Relaxed structures from a DFT study of N on O's site in In2O3 (Ia-3)

They can include metastable forms, forms that only their symmetry keeps from distorting, and reference structures, such as a clean host or a free molecule. Many lattices were held, and may come from another functional. Learned potentials proposed many of the starting structures, and made any amorphous part.

A supercell with the defect (64 In, 1 N and 95 O atoms, charge +3, net moment 2 μB), relaxed in HSE06:
160
Lattice="0 -10.157 -10.157 0 -10.157 10.157 -10.157 0 10.157" pbc="T T T"
In -2.204 -10.149 -7.634
In -0.012 -7.616 -7.26
O -0.955 -11.585 -6.387
O -1.441 -8.795 -6.069
In -2.593 -12.324 -5.105
In -0.007 -10.073 -5.117
O -3.646 -8.813 -4.106
O -1.495 -13.937 -4.032
O -4.087 -11.563 -3.722
O -1.328 -11.094 -3.702
O -0.976 -6.508 -3.746
In -2.282 -15.347 -2.593
In -2.891 -10.138 -2.534
In -2.195 -5.076 -2.535
In -5.07 -12.68 -2.196
In -0.02 -7.622 -2.206
O -3.544 -14.202 -1.375
O -6.423 -11.131 -1.418
O -1.328 -9.224 -1.401
O -4.105 -8.728 -1.342
O -0.969 -3.666 -1.327
O -0.451 -13.183 -1.113
O -1.403 -16.45 -0.981
O -3.673 -11.476 -0.956
O -1.418 -6.44 -0.978
In -7.608 -12.356 0.006
In -5.103 -10.136 0.003
In -2.568 -7.947 -0.002
In -5.052 -5.096 0.004
In -0.003 -5.092 0.005
In -2.544 -2.878 0.005
In -0.047 -10.05 0.126
In -2.688 -12.937 0.168
O -3.637 -16.568 0.957
O -1.432 -11.467 1.02
O -6.502 -8.818 0.978
O -3.65 -6.416 0.978
O -1.432 -1.329 0.973
O -0.978 -18.868 1.332
O -1.36 -14.24 1.322
O -4.152 -13.837 1.386
O -6.042 -11.583 1.351
O -8.819 -11.13 1.43
O -3.741 -9.185 1.427
O -1.013 -8.684 1.377
O -6.411 -6.048 1.428
O -1.335 -4.104 1.43
O -4.11 -3.651 1.353
In -0.001 -12.699 2.229
In -5.076 -7.617 2.198
In -7.275 -10.16 2.534
In -2.878 -5.073 2.536
In -2.888 -15.244 2.552
In -2.226 -10.131 2.591
In -5.096 -12.692 2.912
In -5.06 -2.541 2.91
O -1.332 -16.177 3.637
O -4.103 -16.662 3.731
O -6.417 -14.284 3.653
O -0.976 -11.583 3.747
O -3.739 -11.142 3.67
O -8.808 -9.171 3.655
O -6.046 -8.74 3.731
O -4.108 -6.493 3.732
O -1.346 -6.06 3.658
O -6.415 -4.091 3.671
O -3.738 -0.952 3.653
O -9.2 -13.806 3.772
O -3.658 -13.895 4.115
O -6.509 -11.494 4.119
O -1.409 -8.821 4.119
O -8.746 -6.412 4.12
O -3.642 -3.739 4.123
In -7.558 -13.067 5.048
In -7.593 -7.929 5.043
In -2.56 -7.304 5.044
In -5.083 -20.298 5.082
In -2.547 -17.416 5.08
In -5.072 -15.253 5.083
In -2.54 -12.363 5.104
In -5.056 -10.154 5.064
In 0 -10.169 5.097
In -10.155 -5.066 5.096
In -5.097 -5.078 5.064
In -7.613 -2.871 5.104
O -3.647 -8.82 6.048
O -6.505 -6.413 6.047
O -6.511 -16.578 6.052
O -1.415 -13.893 6.066
O -8.646 -11.44 6.1
O -6.066 -13.828 6.435
O -4.13 -11.578 6.434
O -9.164 -8.711 6.412
O -0.99 -6.52 6.414
O -6.024 -3.656 6.435
O -6.416 -19.344 6.504
O -3.739 -16.204 6.505
O -8.825 -14.289 6.458
O -1.352 -11.128 6.523
O -6.374 -9.156 6.474
O -3.779 -6.077 6.476
O -8.803 -4.106 6.523
In -10.147 -12.686 6.776
In -5.078 -17.774 7.27
In -5.077 -7.617 7.268
In -7.266 -15.251 7.625
In -2.887 -10.152 7.623
In -7.873 -10.042 7.56
In -7.267 -5.083 7.622
In -10.134 -17.767 7.951
In -5.085 -12.71 7.961
O -3.732 -14.26 8.74
O -1.356 -9.122 8.738
O -8.799 -6.112 8.739
O -6.052 -16.662 8.815
O -8.831 -16.164 8.76
O -6.61 -11.187 8.776
O -4.124 -8.737 8.812
O -6.034 -6.499 8.812
O -9.186 -1.411 8.83
N -9.751 -12.256 9.018
O -8.737 -18.951 9.179
O -6.482 -13.914 9.201
O -3.723 -11.495 9.192
O -8.754 -8.941 9.173
O -6.432 -3.74 9.192
In -10.152 -20.3 10.162
In -7.585 -17.446 10.154
In -5.093 -10.14 10.158
In -2.545 -7.951 10.156
In -7.615 -7.286 10.156
In -5.067 -5.099 10.158
In -10.113 -15.357 10.298
In -7.484 -12.454 10.312
O -6.52 -8.826 11.114
O -8.721 -3.748 11.131
O -8.731 -13.931 11.175
O -9.135 -16.716 11.541
O -6.014 -11.562 11.537
O -8.802 -11.155 11.481
O -9.179 -6.523 11.489
O -3.747 -9.173 11.573
O -6.411 -6.066 11.573
In -5.078 -7.619 12.354
In -10.156 -2.539 12.352
In -7.926 -15.26 12.749
In -7.269 -10.151 12.707
In -7.952 -5.086 12.679
In -10.143 -7.62 13.052
O -8.823 -9.215 13.794
O -9.179 -13.809 13.904
O -6.054 -8.732 13.887
O -8.717 -6.439 14.246
O -6.497 -11.497 14.27
In -7.61 -7.976 15.236
In -10.146 -5.158 15.203
O -8.739 -11.498 16.222
O -9.18 -8.726 16.568
In -10.156 -12.695 17.454
In -7.96 -10.158 17.778
